Relaxed surfaces of La4Sb3S (R-3m)

Miller indices refer to the conventional cell with roughly a = 4.5 Å, c = 44.5 Å. A slab's termination, or an adsorbate's site, needn't be the most stable one. Unless it was free, the lattice is the bulk crystal's, which may come from another functional.

A (01-18) slab (12 La, 3 S and 9 Sb atoms), relaxed in RPBE:
24
Lattice="4.5635 0 0 0 18.2066 0 0 0 22.3341" pbc="T T F"
Sb 2.282 2.202 7.76
Sb 2.282 6.934 7.782
Sb 2.282 15.664 7.85
La 0 4.574 7.893
La 0 18.052 7.966
S 2.282 11.266 8.158
La 0 13.362 8.152
La 0 9.173 8.295
La 2.282 2.254 11.103
Sb 0 4.603 11.066
La 2.282 6.944 11.138
S 0 9.009 11.167
La 2.282 11.074 11.196
La 2.282 15.764 11.231
Sb 0 18.112 11.167
Sb 0 13.415 11.268
La 0 8.844 14.039
La 0 4.656 14.182
S 2.282 6.751 14.176
La 0 13.444 14.441
La 0 18.173 14.368
Sb 2.282 2.353 14.484
Sb 2.282 11.083 14.552
Sb 2.282 15.815 14.574

A (01-18) slab with N added as an adsorbate (24 La, 1 N, 6 S and 18 Sb atoms), relaxed in RPBE with the first 32 atoms held:
49
Lattice="9.1269 0 0 0 18.2066 0 0 0 22.3341" pbc="T T F"
Sb 2.282 2.202 6.51
Sb 6.845 2.202 6.51
Sb 2.282 6.934 6.532
Sb 6.845 6.934 6.532
La 0 4.574 6.643
La 4.563 4.574 6.643
Sb 2.282 15.664 6.6
Sb 6.845 15.664 6.6
La 0 18.052 6.716
La 4.563 18.052 6.716
S 2.282 11.266 6.908
S 6.845 11.266 6.908
La 0 13.362 6.902
La 4.563 13.362 6.902
La 0 9.173 7.045
La 4.563 9.173 7.045
Sb 0 4.603 9.816
Sb 4.563 4.603 9.816
La 2.282 2.254 9.853
La 6.845 2.254 9.853
La 2.282 6.944 9.888
La 6.845 6.944 9.888
S 0 9.009 9.917
S 4.563 9.009 9.917
La 2.282 11.074 9.946
La 6.845 11.074 9.946
Sb 0 18.112 9.917
Sb 4.563 18.112 9.917
Sb 0 13.415 10.018
Sb 4.563 13.415 10.018
La 2.282 15.764 9.981
La 6.845 15.764 9.981
S 2.282 7.035 12.815
La 4.598 8.878 12.807
La 9.093 8.878 12.807
S 6.845 6.874 12.914
La 0.221 4.554 13.078
La 4.342 4.554 13.078
La 4.666 18.068 13.119
La 9.025 18.068 13.119
Sb 6.845 2.3 13.242
La 0.021 13.429 13.19
La 4.542 13.429 13.19
Sb 2.282 1.975 13.29
Sb 2.282 11.098 13.299
Sb 6.845 11.127 13.313
Sb 6.845 15.716 13.35
Sb 2.282 15.806 13.308
N 2.282 4.034 13.78

A (01-18) slab with N added as an adsorbate (24 La, 1 N, 6 S and 18 Sb atoms), relaxed in RPBE with the first 32 atoms held:
49
Lattice="9.1269 0 0 0 18.2066 0 0 0 22.3341" pbc="T T F"
Sb 2.282 2.202 6.51
Sb 6.845 2.202 6.51
Sb 2.282 6.934 6.532
Sb 6.845 6.934 6.532
La 0 4.574 6.643
La 4.563 4.574 6.643
Sb 2.282 15.664 6.6
Sb 6.845 15.664 6.6
La 0 18.052 6.716
La 4.563 18.052 6.716
S 2.282 11.266 6.908
S 6.845 11.266 6.908
La 0 13.362 6.902
La 4.563 13.362 6.902
La 0 9.173 7.045
La 4.563 9.173 7.045
Sb 0 4.603 9.816
Sb 4.563 4.603 9.816
La 2.282 2.254 9.853
La 6.845 2.254 9.853
La 2.282 6.944 9.888
La 6.845 6.944 9.888
S 0 9.009 9.917
S 4.563 9.009 9.917
La 2.282 11.074 9.946
La 6.845 11.074 9.946
Sb 0 18.112 9.917
Sb 4.563 18.112 9.917
Sb 0 13.415 10.018
Sb 4.563 13.415 10.018
La 2.282 15.764 9.981
La 6.845 15.764 9.981
S 2.618 6.785 12.698
S 6.509 6.785 12.698
La 4.564 8.914 12.854
La 4.564 4.599 12.955
La 0 18.172 13.135
La 4.563 18.163 13.135
Sb 2.307 2.282 13.21
Sb 6.819 2.282 13.21
La 0 13.448 13.213
La 4.564 13.445 13.215
Sb 2.274 11.117 13.266
Sb 6.854 11.117 13.266
Sb 2.279 15.796 13.302
Sb 6.848 15.796 13.302
La 0 4.824 13.391
La 0 8.472 13.554
N 0 6.624 14.492

A (01-18) slab with N added as an adsorbate (24 La, 1 N, 6 S and 18 Sb atoms), relaxed in RPBE with the first 32 atoms held:
49
Lattice="9.1269 0 0 0 18.2066 0 0 0 22.3341" pbc="T T F"
Sb 2.282 2.202 6.51
Sb 6.845 2.202 6.51
Sb 2.282 6.934 6.532
Sb 6.845 6.934 6.532
La 0 4.574 6.643
La 4.563 4.574 6.643
Sb 2.282 15.664 6.6
Sb 6.845 15.664 6.6
La 0 18.052 6.716
La 4.563 18.052 6.716
S 2.282 11.266 6.908
S 6.845 11.266 6.908
La 0 13.362 6.902
La 4.563 13.362 6.902
La 0 9.173 7.045
La 4.563 9.173 7.045
Sb 0 4.603 9.816
Sb 4.563 4.603 9.816
La 2.282 2.254 9.853
La 6.845 2.254 9.853
La 2.282 6.944 9.888
La 6.845 6.944 9.888
S 0 9.009 9.917
S 4.563 9.009 9.917
La 2.282 11.074 9.946
La 6.845 11.074 9.946
Sb 0 18.112 9.917
Sb 4.563 18.112 9.917
Sb 0 13.415 10.018
Sb 4.563 13.415 10.018
La 2.282 15.764 9.981
La 6.845 15.764 9.981
N 7.765 11.088 12.226
La 4.42 8.768 12.812
La 8.817 9.14 12.837
La 4.527 4.611 12.934
La 9.093 4.665 12.932
S 2.295 6.705 12.894
S 6.75 6.74 12.907
La 8.812 13.096 13.122
La 4.494 18.145 13.118
La 9.062 18.138 13.122
Sb 2.217 2.341 13.232
Sb 6.809 2.34 13.231
La 4.388 13.522 13.217
Sb 2.247 11.058 13.317
Sb 2.164 15.799 13.297
Sb 6.751 15.785 13.285
Sb 6.507 11.017 14.047

A (01-18) slab (24 La, 6 S and 18 Sb atoms), relaxed in RPBE with the first 32 atoms held:
48
Lattice="9.1269 0 0 0 18.2066 0 0 0 22.3341" pbc="T T F"
Sb 2.282 2.202 6.51
Sb 6.845 2.202 6.51
Sb 2.282 6.934 6.532
Sb 6.845 6.934 6.532
La 0 4.574 6.643
La 4.563 4.574 6.643
Sb 2.282 15.664 6.6
Sb 6.845 15.664 6.6
La 0 18.052 6.716
La 4.563 18.052 6.716
S 2.282 11.266 6.908
S 6.845 11.266 6.908
La 0 13.362 6.902
La 4.563 13.362 6.902
La 0 9.173 7.045
La 4.563 9.173 7.045
Sb 0 4.603 9.816
Sb 4.563 4.603 9.816
La 2.282 2.254 9.853
La 6.845 2.254 9.853
La 2.282 6.944 9.888
La 6.845 6.944 9.888
S 0 9.009 9.917
S 4.563 9.009 9.917
La 2.282 11.074 9.946
La 6.845 11.074 9.946
Sb 0 18.112 9.917
Sb 4.563 18.112 9.917
Sb 0 13.415 10.018
Sb 4.563 13.415 10.018
La 2.282 15.764 9.981
La 6.845 15.764 9.981
La 0 8.839 12.791
La 4.564 8.839 12.791
La 0 4.652 12.933
La 4.564 4.652 12.933
S 2.282 6.749 12.926
S 6.845 6.75 12.926
La 0 18.171 13.117
La 4.563 18.171 13.117
Sb 2.282 2.35 13.235
Sb 6.845 2.351 13.236
La 0 13.442 13.191
La 4.563 13.442 13.191
Sb 2.282 11.078 13.3
Sb 6.845 11.079 13.3
Sb 2.282 15.812 13.324
Sb 6.845 15.811 13.324
